Crystal record: La8Ge3Se5 (R-3m)

The starting structure is a guess, made by putting other elements into another crystal's structure, and relaxing or resizing it with learned potentials.

VASP relaxed the cell in PBEsol, with PBE PAW potentials (Ge_d, Se, La), a 500 eV cutoff, Gaussian smearing of 0.1 eV. A copy was also relaxed with the machine-learned potential PET-OMat-S.

Computing times, on virtual CPUs of a shared Intel Xeon server
Method | k-points | One run
PBEsol (VASP) | 5×5×5 | 6.8 min on 16 CPUs
PET-OMat-S | n/a | under 1 s on 1 CPU
One run is the wall time to compute the 16-atom cell from scratch, at fixed geometry with those k-points, plus any analysis of its bands, orbitals and charges, which differs between methods.

The density of states is a broadened average over interpolated bands, and can be 20% or more from the value at the Fermi level itself.

The crystal is trigonal (R-3m). Its primitive cell in fractional coordinates:
a, b, c = 8.609, 8.609, 8.609 Å; α, β, γ = 60.2°, 60.2°, 60.2°
Ge 0 0 0.5
Ge 0.5 0 0
Ge 0 0.5 0
Se 0 0 0
Se 0.5 0.5 0.5
Se 0.5 0.5 0
Se 0 0.5 0.5
Se 0.5 0 0.5
La 0.248 0.248 0.248
La 0.752 0.752 0.752
La 0.25 0.756 0.25
La 0.75 0.244 0.75
La 0.25 0.25 0.756
La 0.75 0.75 0.244
La 0.756 0.25 0.25
La 0.244 0.75 0.75

Property | Method and value
Formation energy (eV/atom) | PBEsol gives −1.620, PET-OMat-S gives −1.621
Volume per atom (Å³) | PBEsol gives 28.33, PET-OMat-S gives 29.62
Bulk modulus (GPa) | PET-OMat-S gives 60
Density of states within 0.4 eV of E_F (states/eV per atom) | PBEsol gives 0.35

It has no band gap in PBEsol, and the states at the Fermi level are mainly La d and La f. PBEsol in the program GPAW has no result, as it didn't converge within the allowed steps.

At 0 K, PET-OMat-S finds no imaginary vibration at the zone centre.